Relaxed structures: P42/mnm SnO2(100) on C2/c Nb2O5(100)

5 cells of SnO2(100) on 3 of Nb2O5(100), with [010] along [010]; the film is strained by +3.8% and +2.4% in the plane and −3.8% along its normal. The learned potential PET-MAD placed the film on the substrate, for up to three pairs of terminations. DFT then relaxed up to 6 Å on each side of the interface, with the rest of the substrate held and the rest of the film rigid, and the same atoms of each slab alone.

The interface (36 Nb, 170 O and 40 Sn atoms), relaxed in r2SCAN+rVV10:
246
Lattice="4.868 0 0 0 16.6342 0 0 0 50.4" pbc="T T F"
O 4.728 2.349 6.947
O 4.728 7.894 6.947
O 4.728 13.438 6.947
O 0.142 5.122 6.951
O 0.142 10.666 6.951
O 0.142 16.211 6.951
Nb 3.782 0.767 7.749
O 2.331 2.125 7.732
Nb 1.077 3.539 7.747
O 2.537 4.896 7.73
Nb 3.782 6.312 7.749
O 2.331 7.67 7.732
Nb 1.077 9.084 7.747
O 2.537 10.441 7.73
Nb 3.782 11.857 7.749
O 2.331 13.214 7.732
Nb 1.077 14.629 7.747
O 2.537 15.986 7.73
O 4.353 0.87 9.539
O 0.513 3.641 9.54
O 4.353 6.415 9.539
O 0.513 9.186 9.54
O 4.353 11.959 9.539
O 0.513 14.73 9.54
O 2.152 0.005 10.876
O 2.714 2.777 10.876
O 2.152 5.55 10.876
O 2.714 8.322 10.876
O 2.152 11.095 10.876
O 2.714 13.867 10.876
Nb 3.685 1.32 11.277
Nb 1.184 4.093 11.277
Nb 3.685 6.865 11.277
Nb 1.184 9.637 11.277
Nb 3.685 12.41 11.277
Nb 1.184 15.182 11.277
O 0.352 2.2 12.083
O 4.516 4.972 12.083
O 0.352 7.744 12.083
O 4.516 10.517 12.083
O 0.352 13.289 12.083
O 4.516 16.061 12.083
O 2.786 1.142 13.174
O 2.082 3.915 13.174
O 2.786 6.687 13.174
O 2.082 9.459 13.174
O 2.786 12.232 13.174
O 2.082 15.004 13.174
Nb 1.259 2.033 13.99
Nb 3.609 4.805 13.99
Nb 1.259 7.578 13.99
Nb 3.609 10.35 13.99
Nb 1.259 13.122 13.99
Nb 3.609 15.895 13.99
O 0.276 0.571 14.372
O 4.592 3.344 14.372
O 0.276 6.116 14.372
O 4.592 8.888 14.372
O 0.276 11.661 14.372
O 4.592 14.433 14.372
O 1.948 2.5 15.711
O 2.92 5.272 15.711
O 1.948 8.045 15.711
O 2.92 10.817 15.711
O 1.948 13.589 15.711
O 2.92 16.362 15.711
O 4.592 1.657 17.051
O 0.276 4.429 17.051
O 4.592 7.201 17.051
O 0.276 9.974 17.051
O 4.592 12.746 17.051
O 0.276 15.518 17.051
Nb 3.609 0.195 17.433
Nb 1.259 2.967 17.433
Nb 3.609 5.739 17.433
Nb 1.259 8.512 17.433
Nb 3.609 11.284 17.433
Nb 1.259 14.057 17.433
O 2.082 1.086 18.248
O 2.786 3.858 18.248
O 2.082 6.63 18.248
O 2.786 9.403 18.248
O 2.082 12.175 18.248
O 2.786 14.947 18.248
O 0.36 8.323 19.347
O 4.506 11.093 19.287
O 0.323 13.891 19.292
O 4.538 0.035 19.399
O 0.342 2.794 19.39
O 4.507 5.587 19.39
Nb 1.196 11.978 20.032
Nb 3.674 9.191 20.099
Nb 3.685 3.727 20.165
Nb 3.692 14.796 20.154
Nb 1.155 0.954 20.303
Nb 1.123 6.489 20.313
O 2.143 10.525 20.506
O 2.651 13.35 20.502
O 2.698 2.263 20.575
O 2.138 5.015 20.589
O 2.716 7.747 20.565
O 2.198 16.125 20.569
O 0.259 12.482 21.636
O 4.44 9.671 21.772
O 4.391 4.174 21.918
O 4.462 15.11 21.902
O 0.553 6.983 22.04
O 0.606 1.304 22.095
O 2.765 11.633 22.932
O 2.213 14.103 23.176
O 2.526 0.081 23.328
O 2.434 5.865 23.3
O 2.236 8.852 23.333
Nb 1.093 12.612 23.267
O 2.394 2.967 23.418
Nb 3.73 10.168 23.441
Nb 3.599 4.543 23.61
Nb 3.626 15.312 23.6
Nb 1.334 1.565 23.944
Nb 1.228 7.425 23.947
O 0.5 10.967 24.026
O 4.769 13.445 24.527
O 4.789 5.848 24.643
O 4.847 2.753 24.702
O 4.611 8.655 24.711
O 4.849 16.429 24.736
O 3.066 10.995 25.403
O 2.808 4.398 25.543
O 2.309 7.339 25.501
O 2.851 14.688 25.52
O 2.51 1.268 25.622
Sn 3.772 12.882 26.246
Sn 3.691 2.799 26.421
Sn 3.678 6.063 26.4
Sn 3.881 9.485 26.494
Sn 3.745 16.222 26.484
O 4.82 11.187 27.199
O 4.679 1.204 27.311
O 4.698 4.459 27.304
O 4.631 7.741 27.272
O 4.736 14.479 27.262
O 2.247 9.426 27.714
O 2.296 12.796 27.684
O 2.259 2.822 27.882
O 2.266 6.114 27.876
O 2.261 16.158 27.865
Sn 1.373 11.151 28.642
Sn 1.32 1.163 28.721
Sn 1.307 4.469 28.711
Sn 1.325 7.781 28.677
Sn 1.341 14.453 28.653
O 0.383 9.472 29.505
O 0.392 2.811 29.604
O 0.388 6.152 29.587
O 0.44 12.784 29.572
O 0.382 16.118 29.567
O 2.869 11.125 30.02
O 2.848 14.438 30.043
O 2.834 1.148 30.088
O 2.827 4.48 30.088
O 2.836 7.821 30.058
Sn 3.759 2.812 30.957
Sn 3.759 6.138 30.957
Sn 3.759 9.465 30.957
Sn 3.759 12.792 30.957
Sn 3.759 16.119 30.957
O 4.666 1.153 31.873
O 4.666 4.479 31.873
O 4.666 7.806 31.873
O 4.666 11.133 31.873
O 4.666 14.46 31.873
O 2.232 2.816 32.329
O 2.232 6.143 32.329
O 2.232 9.47 32.329
O 2.232 12.797 32.329
O 2.232 16.124 32.329
Sn 1.325 1.148 33.244
Sn 1.325 4.475 33.244
Sn 1.325 7.802 33.244
Sn 1.325 11.129 33.244
Sn 1.325 14.456 33.244
O 0.417 2.808 34.158
O 0.417 6.135 34.158
O 0.417 9.461 34.158
O 0.417 12.788 34.158
O 0.417 16.115 34.158
O 2.851 1.144 34.616
O 2.851 4.471 34.616
O 2.851 7.798 34.616
O 2.851 11.125 34.616
O 2.851 14.452 34.616
Sn 3.759 2.812 35.53
Sn 3.759 6.138 35.53
Sn 3.759 9.465 35.53
Sn 3.759 12.792 35.53
Sn 3.759 16.119 35.53
O 4.666 1.153 36.446
O 4.666 4.479 36.446
O 4.666 7.806 36.446
O 4.666 11.133 36.446
O 4.666 14.46 36.446
O 2.232 2.816 36.902
O 2.232 6.143 36.902
O 2.232 9.47 36.902
O 2.232 12.797 36.902
O 2.232 16.124 36.902
Sn 1.325 1.148 37.817
Sn 1.325 4.475 37.817
Sn 1.325 7.802 37.817
Sn 1.325 11.129 37.817
Sn 1.325 14.456 37.817
O 0.416 2.812 38.724
O 0.416 6.139 38.724
O 0.416 9.466 38.724
O 0.416 12.793 38.724
O 0.416 16.12 38.724
O 2.841 1.149 39.197
O 2.841 4.476 39.197
O 2.841 7.802 39.197
O 2.841 11.129 39.197
O 2.841 14.456 39.197
Sn 3.763 2.811 40.098
Sn 3.763 6.138 40.098
Sn 3.763 9.465 40.098
Sn 3.763 12.792 40.098
Sn 3.763 16.119 40.098
O 4.698 1.149 40.989
O 4.698 4.476 40.989
O 4.698 7.803 40.989
O 4.698 11.13 40.989
O 4.698 14.457 40.989
O 2.357 2.81 41.555
O 2.357 6.137 41.555
O 2.357 9.464 41.555
O 2.357 12.791 41.555
O 2.357 16.118 41.555
Sn 1.259 1.147 42.421
Sn 1.259 4.473 42.421
Sn 1.259 7.8 42.421
Sn 1.259 11.127 42.421
Sn 1.259 14.454 42.421
O 0.687 2.809 43.429
O 0.687 6.136 43.429
O 0.687 9.463 43.429
O 0.687 12.79 43.429
O 0.687 16.117 43.429

The strained slab of P42/mnm SnO2(100) alone (80 O and 40 Sn atoms), relaxed in r2SCAN+rVV10:
120
Lattice="4.868 0 0 0 16.6342 0 0 0 32" pbc="T T F"
O 3.111 1.142 6.97
O 3.111 4.469 6.97
O 3.111 7.796 6.97
O 3.112 11.123 6.97
O 3.111 14.449 6.97
Sn 3.691 2.806 7.974
Sn 3.691 6.132 7.975
Sn 3.691 9.459 7.975
Sn 3.692 12.786 7.975
Sn 3.691 16.113 7.975
O 4.796 1.143 8.837
O 4.797 4.469 8.837
O 4.797 7.797 8.837
O 4.797 11.123 8.837
O 4.797 14.45 8.837
O 2.269 2.806 9.403
O 2.269 6.133 9.404
O 2.269 9.46 9.403
O 2.27 12.786 9.403
O 2.269 16.113 9.403
Sn 1.331 1.142 10.297
Sn 1.331 4.469 10.297
Sn 1.331 7.796 10.297
Sn 1.332 11.123 10.297
Sn 1.331 14.449 10.297
O 0.411 2.806 11.195
O 0.412 6.133 11.196
O 0.411 9.46 11.195
O 0.411 12.786 11.196
O 0.412 16.113 11.196
O 2.853 1.141 11.665
O 2.853 4.468 11.665
O 2.853 7.795 11.665
O 2.854 11.122 11.664
O 2.853 14.448 11.665
Sn 3.764 2.804 12.57
Sn 3.764 6.131 12.57
Sn 3.764 9.458 12.57
Sn 3.764 12.784 12.57
Sn 3.764 16.111 12.57
O 4.671 1.145 13.486
O 4.671 4.472 13.486
O 4.671 7.799 13.486
O 4.671 11.126 13.486
O 4.671 14.452 13.486
O 2.237 2.809 13.943
O 2.237 6.136 13.943
O 2.237 9.463 13.943
O 2.237 12.789 13.943
O 2.237 16.116 13.943
Sn 1.33 1.141 14.857
Sn 1.33 4.468 14.857
Sn 1.33 7.794 14.857
Sn 1.33 11.121 14.857
Sn 1.33 14.448 14.857
O 0.422 2.8 15.771
O 0.422 6.127 15.771
O 0.422 9.454 15.771
O 0.422 12.78 15.771
O 0.422 16.107 15.771
O 2.857 1.137 16.229
O 2.857 4.463 16.229
O 2.857 7.79 16.229
O 2.857 11.117 16.229
O 2.857 14.444 16.229
Sn 3.764 2.804 17.143
Sn 3.764 6.131 17.143
Sn 3.764 9.458 17.143
Sn 3.764 12.784 17.143
Sn 3.764 16.111 17.143
O 4.671 1.145 18.059
O 4.671 4.472 18.059
O 4.671 7.799 18.059
O 4.671 11.126 18.059
O 4.671 14.452 18.059
O 2.237 2.809 18.516
O 2.237 6.136 18.516
O 2.237 9.463 18.516
O 2.237 12.789 18.516
O 2.237 16.116 18.516
Sn 1.33 1.141 19.43
Sn 1.33 4.468 19.43
Sn 1.33 7.794 19.43
Sn 1.33 11.121 19.43
Sn 1.33 14.448 19.43
O 0.421 2.805 20.337
O 0.421 6.131 20.337
O 0.421 9.458 20.337
O 0.421 12.785 20.337
O 0.421 16.112 20.337
O 2.846 1.141 20.81
O 2.846 4.468 20.81
O 2.846 7.795 20.81
O 2.846 11.122 20.81
O 2.846 14.448 20.81
Sn 3.768 2.804 21.711
Sn 3.768 6.131 21.711
Sn 3.768 9.457 21.711
Sn 3.768 12.784 21.711
Sn 3.768 16.111 21.711
O 4.703 1.142 22.603
O 4.703 4.468 22.603
O 4.703 7.795 22.603
O 4.703 11.122 22.603
O 4.703 14.449 22.603
O 2.363 2.803 23.168
O 2.363 6.13 23.168
O 2.363 9.456 23.168
O 2.363 12.783 23.168
O 2.363 16.11 23.168
Sn 1.264 1.139 24.034
Sn 1.264 4.466 24.034
Sn 1.264 7.793 24.034
Sn 1.264 11.12 24.034
Sn 1.264 14.446 24.034
O 0.692 2.802 25.042
O 0.692 6.128 25.042
O 0.692 9.455 25.042
O 0.692 12.782 25.042
O 0.692 16.109 25.042
